Relaxed structures: amorphous Al54Y46 oxynitride with 12% N

A learned potential made each cell by melting and quenching, and DFT then relaxed it at 0 K.

A cell of the glass, with its volume free (Al22N7O51Y19), relaxed in r2SCAN+rVV10:
99
Lattice="10.705 0 0 0 10.705 0 0 0 10.705" pbc="T T T"
O 4.734 6.217 0.007
Al 5.887 7.523 0.052
O 8.309 8.637 0.123
O 3.87 0.587 0.237
Y 2.69 6.551 0.418
O 0.475 7.684 0.364
Y 10.21 0.905 0.578
O 1.155 2.359 0.672
O 2.983 8.809 0.726
Al 1.249 9.221 0.677
O 1.054 5.06 0.92
Y 5.749 1.648 1.046
N 7.937 0.773 1.109
O 6.559 3.825 1.158
Al 8.333 4.072 1.302
N 8.471 5.83 1.449
O 6.268 7.575 1.762
Y 2.648 3.656 2.006
O 0.882 10.192 2.087
Y 7.572 9.392 2.184
Y 10.383 6.538 2.255
Y 5.912 5.596 2.426
O 5.498 10.271 2.424
Y 3.297 10.626 2.493
O 4.067 2.076 2.554
O 9.12 3.104 2.596
O 3.506 5.82 2.552
Al 8.175 1.61 2.762
O 9.261 8.217 3.159
O 1.063 3.32 3.477
O 1.259 7.452 3.523
O 8.967 0.259 3.58
O 6.648 1.997 3.584
O 3.761 8.646 3.554
Al 2.992 7.101 3.734
Al 10.103 3.567 4.115
Al 4.929 2.06 4.157
O 9.835 5.353 4.209
Al 5.166 9.471 4.25
Y 0.093 9.709 4.261
O 6.781 5.514 4.38
O 6.899 9.138 4.535
O 4.558 0.408 4.617
O 1.733 0.881 4.749
Y 8.117 7.202 4.767
Al 1.978 2.71 4.914
N 3.787 3.139 5.094
O 9.076 2.561 5.188
Y 7.714 0.494 5.386
Y 0.704 6.259 5.43
O 2.888 6.483 5.364
O 9.987 7.978 5.728
Y 7.394 3.984 6.015
O 4.652 9.074 6.023
N 0.919 3.658 6.103
O 6.48 2.006 6.305
O 9.642 10.593 6.295
Y 3.179 0.172 6.375
O 1.797 9.124 6.608
Al 4.13 3.747 6.779
O 8.163 6.05 6.954
Y 10.355 1.989 7.076
Al 9.495 9.003 7.082
Y 3.339 7.457 7.242
Al 5.919 9.084 7.229
O 5.699 4.286 7.428
Al 1.476 4.45 7.64
O 0.368 5.899 7.625
N 7.743 8.765 7.573
O 3.151 4.901 7.707
O 1.457 0.875 7.804
O 4.034 2.158 7.812
O 5.469 7.421 7.775
Al 5.776 1.74 7.904
N 8.843 3.586 7.877
O 5.917 10.691 7.884
Al 9.402 5.267 8
Al 7.159 7.057 8.001
Al 1.38 9.849 8.31
O 10.606 8.757 8.429
O 3.212 9.711 8.626
O 0.987 3.531 9.041
O 2.126 7.116 9.114
O 9.267 1.047 9.172
Al 0.378 7.225 9.193
Al 8.339 2.596 9.298
N 6.551 2.185 9.504
O 9.602 6.258 9.479
Y 2.57 1.825 9.592
Y 5.404 4.358 9.644
Y 7.539 10.327 9.553
O 7.031 6.533 9.697
O 1.051 10.401 10.103
O 5.594 9.124 10.156
Al 3.953 9.708 10.199
O 9.325 3.331 10.686
O 3.716 3.502 10.701
Al 0.364 3.779 10.651
Al 8.48 6.879 10.699

A cell of the glass, with its volume free (Al22N7O51Y19), relaxed in r2SCAN+rVV10:
99
Lattice="10.8937 0 0 0 10.8937 0 0 0 10.8937" pbc="T T T"
Al 2.926 10.508 0.015
Y 5.176 7.261 0.093
O 1.231 0.074 0.23
Y 8.639 6.52 0.416
O 7.083 8.237 0.442
O 2.521 3.205 0.585
O 10.821 2.442 0.657
Y 4.513 1.974 0.754
Al 3.276 4.759 0.946
Al 0.242 9.622 0.885
O 8.048 10.569 1.063
N 8.009 2.963 1.235
Al 6.692 4.349 1.173
N 1.473 8.347 1.209
O 10.135 5.038 1.456
O 3.335 0.243 1.62
N 4.885 4.132 1.613
Al 9.765 3.331 1.741
Al 7.655 1.251 1.78
Al 7.633 9.032 1.878
O 5.942 1.058 2.163
Y 1.363 1.323 2.195
O 4.68 7.361 2.217
O 7.184 5.668 2.274
O 9.061 7.953 2.296
O 10.688 10.577 2.284
Y 0.709 6.633 2.385
O 2.42 5.079 2.586
Al 3.863 4.048 3.209
Al 5.656 6.205 3.15
Y 3.059 9.02 3.2
O 10.633 2.855 3.296
O 8.131 0.904 3.501
O 7.098 9.533 3.496
Al 6.311 0.344 3.756
O 2.943 2.717 3.9
O 1.227 8.082 3.896
Y 9.452 9.812 3.863
O 2.058 0.003 4.091
Y 8.531 6.258 4.094
N 4.882 4.974 4.329
O 10.727 5.784 4.285
O 6.608 7.131 4.3
O 4.913 10.16 4.322
Y 1.149 4.111 4.717
Y 9.262 2.176 4.837
Al 5.821 8.612 4.843
O 5.924 1.644 4.969
O 7.97 4.065 4.982
O 4.193 7.779 5.037
Y 3.792 0.971 5.243
O 10.28 0.311 5.325
O 9.243 8.134 5.251
Al 4.047 6.095 5.487
Al 1.074 10.888 5.579
Y 0.542 7.362 5.791
Y 5.933 3.612 5.856
O 2.33 5.8 5.918
N 10.396 3.629 6.282
O 1.382 9.328 6.317
O 1.934 1.321 6.377
O 6.613 8.705 6.48
Al 8.767 4.45 6.564
O 8.345 6.144 6.636
Al 8.517 7.928 6.929
O 4.822 5.353 7.008
O 3.867 9.696 7.389
O 4.287 1.737 7.456
O 7.427 3.837 7.592
O 10.201 8.007 7.598
Al 5.411 8.989 7.819
Al 2.217 9.435 7.834
Al 0.315 3.692 7.873
Al 2.562 1.371 8.094
Y 3.063 6.03 8.262
Y 6.686 6.009 8.28
O 1.155 5.143 8.356
O 7.851 7.925 8.648
O 1.54 10.842 8.562
O 1.442 2.589 8.707
O 5.016 7.456 8.69
Al 5.13 0.945 8.826
O 6.064 10.356 8.752
O 1.725 8.022 8.912
O 10 3.557 9.176
Al 10.755 7.917 9.217
O 8.765 0.94 9.276
Y 7.905 2.957 9.634
Y 10.858 1.161 9.686
O 3.617 0.82 9.779
Y 7.967 9.888 9.798
O 5.947 2.016 9.945
O 10.568 6.541 10.267
O 10.17 9.266 10.279
N 6.931 5.252 10.4
Y 0.699 4.441 10.492
N 3 6.029 10.586
O 3.677 8.943 10.616
Al 2.341 7.754 10.667

A cell of the glass, with its volume free (Al22N7O51Y19), relaxed in r2SCAN+rVV10:
99
Lattice="10.8907 0 0 0 10.8907 0 0 0 10.8907" pbc="T T T"
O 0.477 5.299 0.025
N 9.322 3.059 0.304
Al 8.244 7.829 0.295
O 3.445 3.927 0.366
O 9.858 8.532 0.431
Al 0.158 2.362 0.499
N 4.394 9.091 0.502
O 6.097 0.543 0.615
N 8.375 5.991 0.675
O 1.67 8.214 0.665
O 0.118 0.577 0.789
N 3.333 0.942 0.839
Al 6.666 5.342 0.876
Y 3.699 7.113 1.005
Al 5.882 9.71 1.315
Al 2.895 2.592 1.365
Al 0.209 8.058 1.543
O 7.408 8.838 1.504
O 6.775 3.778 1.656
O 1.239 2.965 1.801
Y 2.201 10.211 1.829
Al 4.872 1.023 1.906
Al 8.444 3.154 1.916
Y 9.199 10.443 1.859
O 5.846 6.368 2.104
Al 9.094 5.915 2.339
O 10.652 6.645 2.39
O 8.31 1.509 2.543
O 0.178 9.351 2.708
O 4.144 2.482 2.761
O 3.138 5.577 2.871
O 9.367 4.308 2.994
Y 1.034 4.846 2.989
N 5.457 10.516 3.011
O 3.404 8.272 3.251
Y 5.233 4.274 3.355
Al 6.629 7.146 3.575
O 8.372 6.792 3.666
O 2.789 0.06 3.813
O 8.615 9.828 3.843
Al 4.072 9.717 4.071
Al 6.908 10.108 4.13
Al 2.902 6.825 4.177
Al 7.961 1.75 4.257
O 7.115 3.251 4.345
Y 10.279 8.08 4.409
O 1.354 3.434 4.528
O 1.197 6.804 4.508
O 6.213 8.531 4.568
O 6.266 5.82 4.669
Y 3.029 2.012 4.93
O 9.524 1.797 5.025
O 7.006 0.616 5.241
Y 8.278 4.825 5.259
Al 0.076 2.687 5.467
O 4.607 3.733 5.462
O 3.775 6.261 5.57
O 3.911 9.518 5.819
O 1.184 1.472 6.144
Al 5.303 5.358 6.068
O 10.685 9.347 6.139
O 10.163 4.06 6.242
O 9.608 6.714 6.428
Y 9.06 0.36 6.707
Y 5.693 8.739 6.806
Y 1.941 9.861 6.821
O 3.768 1.458 6.94
O 6.717 4.508 6.931
Y 5.813 2.316 7.007
Al 9.587 8.334 7.213
N 7.996 9.199 7.224
O 5.377 6.644 7.445
Al 10.319 5.322 7.458
Y 3.076 6.184 7.687
O 7.651 1.546 7.871
O 2.269 8.103 7.984
O 1.041 5.482 8.117
O 10.516 0.997 8.224
Y 1.88 1.99 8.161
O 5.792 10.039 8.605
O 3.262 4.01 8.682
Y 7.145 5.941 8.682
O 10.443 8.59 8.689
N 9.197 5.272 8.853
O 2.121 10.814 8.893
Al 7.466 9.556 8.953
O 5.515 2.475 9.337
Y 0.888 7.207 9.617
O 7.372 7.942 9.702
Y 10.761 10.482 9.695
Al 4.58 3.842 9.878
Y 4.185 10.74 9.904
Y 7.546 1.729 9.989
O 1.18 2.895 10.034
O 2.851 6.189 10.039
Al 1.996 4.531 10.09
O 8.436 10.588 10.064
O 5.766 5.148 10.271
Al 9.657 4.795 10.511

A cell of the glass, with its volume free (Al22N7O51Y19), relaxed in r2SCAN+rVV10:
99
Lattice="10.8122 0 0 0 10.8122 0 0 0 10.8122" pbc="T T T"
O 9.77 5.67 0.09
O 1.592 6.103 0.073
O 7.285 1.541 0.216
O 9.797 2.626 0.16
Y 6.948 8.456 0.331
Al 5.554 1.456 0.535
Al 5.862 4.635 0.46
N 1.897 2.565 0.588
N 4.913 3.096 0.555
Y 9.236 0.501 0.834
Al 1.461 0.861 1.01
Y 3.509 6.918 1
Y 0.418 4.242 1.07
Y 10.627 7.361 1.218
O 2.767 10.507 1.289
O 4.993 8.594 1.382
Al 3.377 3.09 1.507
O 7.865 9.875 1.902
O 5.57 0.425 2.014
O 8.178 7.325 2.035
Al 4.283 10.024 2.029
O 3.159 4.736 2.226
O 0.245 0.432 2.265
N 6.09 5.052 2.259
O 1.86 7.958 2.28
O 8.247 1.42 2.91
O 0.449 5.921 2.863
Al 7.514 5.954 2.92
O 3.468 2.109 3.076
O 0.369 3.343 3.107
Al 8.346 8.718 3.143
Al 6.989 0.13 3.17
O 8.711 4.67 3.202
Al 4.556 5.246 3.253
Y 6.978 3.205 3.409
O 10.087 8.624 3.427
O 3.901 6.882 3.495
Y 1.526 9.827 3.458
Al 2.001 6.712 3.664
O 3.879 10.095 3.808
Al 10.317 4.815 3.999
Y 10.151 1.651 4.082
Al 4.193 1.012 4.269
O 5.977 1.219 4.381
O 6.826 6.515 4.442
N 7.309 9.508 4.437
Y 2.221 3.269 4.575
O 4.491 4.382 4.781
O 2.058 5.46 4.946
O 1.098 0.654 4.971
Al 10.45 7.834 5.006
O 1.426 8.021 4.965
Y 5.356 8.031 4.984
O 10.028 6.164 5.247
O 10.667 3.575 5.427
N 7.534 3.299 5.547
O 3.362 1.546 5.745
O 8.59 0.85 5.781
Al 6.948 1.627 5.854
Al 8.425 9.898 5.875
Al 3.673 5.356 6.115
O 9.903 8.983 6.17
Y 7.098 5.307 6.372
N 3.775 7.204 6.457
Al 1.778 0.605 6.731
Al 2.209 8.118 6.695
O 2.615 4.048 6.86
Y 0.605 5.193 6.868
O 6.512 7.422 6.958
Y 9.346 2.824 7.126
O 5.91 1.242 7.185
O 5.077 4.907 7.395
O 0.134 1.074 7.545
Y 4.263 2.687 7.524
N 1.974 9.735 7.475
O 8.012 9.731 7.575
O 1.241 7.029 7.817
O 8.643 5.055 7.892
Al 7.334 8.267 8.213
O 2.715 1.385 8.292
O 0.056 3.877 8.409
Y 4.806 6.942 8.496
Y 10.427 9.827 8.488
O 8.197 2.048 8.711
Y 6.857 0.304 8.949
O 5.947 8.871 9.154
Y 0.978 2.251 9.309
O 7.942 7.218 9.474
Al 1.485 7.264 9.547
Y 3.041 10.241 9.491
Al 8.607 5.596 9.591
O 3.123 7.97 9.727
O 4.935 0.437 10.065
O 0.24 8.359 10.072
O 8.534 9.964 10.102
O 0.699 0.234 10.306
Al 8.208 2.842 10.252
O 7.428 4.41 10.363
O 5.144 6.079 10.54

A cell of the glass, with its volume free (Al23N7O51Y18), relaxed in r2SCAN+rVV10:
99
Lattice="10.7199 0 0 0 10.7199 0 0 0 10.7199" pbc="T T T"
Y 0.278 3.725 0.133
Al 3.56 10.472 0.063
O 4.086 4.48 0.364
O 4.791 9.254 0.387
O 2.018 9.723 0.355
O 1.573 2.052 0.519
O 5.989 6.996 0.6
Al 2.768 5.654 0.655
O 7.107 0.133 0.764
O 8.449 7.636 0.8
N 7.045 4.607 0.939
O 4.322 1.021 1.023
O 9.305 2.465 1.117
O 3.194 7.298 1.161
Al 7.422 6.382 1.492
O 9.827 4.976 1.616
Al 5.33 4.7 1.696
O 0.405 7.443 1.672
Al 4.848 7.717 1.735
O 9.912 10.247 1.702
Al 5.614 10.529 1.655
Al 8.411 3.825 1.849
O 1.914 4.95 2.077
Y 2.798 2.108 2.418
Al 0.415 5.84 2.382
Y 8.502 0.948 2.544
Y 2.019 8.732 2.556
O 4.72 3.466 2.84
Y 9.318 8.455 2.755
O 5.141 9.148 2.823
O 1.914 0.185 2.923
N 5.057 6.165 2.922
O 6.309 0.755 3.06
O 7.66 3.104 3.32
N 7.996 6.483 3.284
Al 5.645 2.238 3.744
O 0.122 6.118 4.037
Y 3.218 5.302 4.058
O 0.372 9.05 4.121
Al 0.77 0.068 4.228
O 4.116 1.426 4.229
Al 6.386 6.486 4.225
O 8.259 9.847 4.205
O 1.799 3.118 4.262
N 10.046 1.191 4.474
O 2.652 7.382 4.472
Al 9.166 5.821 4.55
Y 6.094 9.941 4.815
Al 0.127 2.795 4.905
O 9.461 4.036 4.967
Al 7.68 3.551 5.135
O 6.667 5.026 5.301
O 6.316 2.433 5.363
Al 9.02 0.044 5.551
N 6.219 7.75 5.605
O 1.728 0.263 5.74
Y 0.574 7.45 5.802
Y 3.128 1.892 5.966
O 4.098 5.437 6.152
N 9.212 6.581 6.198
Y 3.94 7.834 6.279
O 4.501 9.921 6.423
O 7.598 0.473 6.499
O 0.596 2.793 6.577
O 10.061 9.8 6.746
Al 5.719 5.091 6.846
Al 7.638 7.258 6.812
O 1.233 5.672 6.932
Al 6.77 1.95 7.114
O 7.84 3.436 7.07
Al 1.088 10.164 7.137
Y 9.996 4.609 7.338
O 1.907 8.625 7.268
O 4.989 1.626 7.399
O 6.701 6.133 7.919
Al 4.864 10.673 7.925
Al 0.993 2.214 8.161
Y 2.896 5.167 8.176
O 8.051 8.274 8.24
O 2.611 2.948 8.289
O 5.143 4.179 8.295
Al 9.33 9.432 8.378
O 1.024 0.516 8.48
O 4.04 7.34 8.518
O 6.209 10.126 8.872
O 10.439 2.954 9.016
O 3.648 0.269 9.141
O 6.779 2.052 9.174
Y 7.27 4.286 9.336
O 9.199 5.237 9.326
O 10.7 8.71 9.288
O 8.98 0.088 9.382
Y 6.07 7.976 9.414
Y 4.378 2.474 9.529
Y 2.192 8.106 9.517
Al 7.328 0.463 9.791
N 1.566 5.856 10.002
Y 10.032 6.919 10.339
Y 0.162 0.311 10.687

A cell of the glass, with its volume free (Al22N7O51Y19), relaxed in r2SCAN+rVV10:
99
Lattice="10.8957 0 0 0 10.8957 0 0 0 10.8957" pbc="T T T"
Al 9.805 9.354 0.322
Al 3.911 0.383 0.441
O 8.096 5.989 0.467
O 5.598 10.832 0.627
N 10.32 7.598 0.843
Y 5.544 2.547 1.06
O 1.087 1.737 1.246
O 9.997 4.269 1.318
O 6.149 7.967 1.256
Al 9.601 6.025 1.414
N 3.884 6.208 1.567
Y 3.879 8.379 1.579
O 2.954 3.685 1.73
Y 6.265 5.672 1.756
O 10.154 10.207 1.819
Y 7.938 0.326 1.87
O 7.47 3.688 1.949
O 3.629 0.942 2.143
Al 10.864 0.826 2.259
Al 2.406 2.186 2.401
O 9.482 1.805 2.525
Al 9.081 3.524 2.683
Al 3.656 4.909 2.824
O 6.441 1.564 2.938
Y 0.021 8.208 2.961
Al 6.542 8.366 2.979
O 10.037 6.181 3.126
N 2.223 8.476 3.061
N 5.244 4.278 3.431
O 7.207 6.834 3.426
O 7.429 9.815 3.469
O 0.946 0.28 3.592
O 4.931 8.837 3.575
Al 6.691 3.169 3.808
Al 2.185 10.001 3.992
O 1.804 2.633 4.073
Y 5.292 0.205 4.226
O 2.752 5.261 4.347
N 8.427 3.798 4.418
O 3.208 0.237 4.893
Y 8.759 6.236 4.867
O 9.909 8.308 4.903
Y 3.298 7.542 4.97
Al 1.112 1.28 5.103
Al 1.71 4.063 5.144
O 5.89 2.452 5.332
O 10.289 1.437 5.449
O 1.666 9.3 5.555
Y 8.304 9.645 5.613
Al 9.49 2.995 5.67
Y 4.645 4.295 5.77
O 0.116 3.99 5.866
O 7.466 7.747 6.143
O 6.369 10.657 6.105
O 4.849 6.396 6.431
O 4.093 9.011 6.52
O 2.65 3.76 6.638
O 1.903 6.731 6.74
Al 2.777 10.359 6.662
O 1.592 0.966 6.783
O 9.922 6.233 6.845
Y 0.138 8.286 6.835
O 8.69 2.462 7.196
Al 6.289 7.097 7.229
O 9.714 10.026 7.227
Y 6.626 1.819 7.259
Al 5.384 9.977 7.511
O 4.086 0.369 7.625
Y 10.382 1.021 7.847
O 5.242 3.448 7.929
Y 0.778 4.992 7.851
O 2.053 9.348 8.121
Y 3.381 7.47 8.163
Y 3.157 2.198 8.347
Al 8.898 6.018 8.276
N 7.065 5.887 8.402
O 5.7 8.367 8.414
O 6.471 0.075 8.604
Al 5.663 4.819 9.031
O 9.826 4.771 9.08
O 9.456 7.52 9.068
O 4.129 5.697 9.235
O 1.462 0.913 9.426
O 1.637 3.568 9.591
O 1.475 6.623 9.557
Al 1.749 10.109 9.653
O 10.025 2.052 9.931
O 0.242 9.346 10.04
Al 0.041 7.505 10.052
Y 7.342 7.794 10.217
Al 6.877 0.111 10.255
O 3.98 1.868 10.417
Al 0.775 2.226 10.42
Y 8.548 3.659 10.549
O 5.984 4.274 10.672
Y 2.785 5.144 10.825
O 3.017 9.844 10.845
N 8.128 9.824 10.843
O 7.334 1.724 10.862
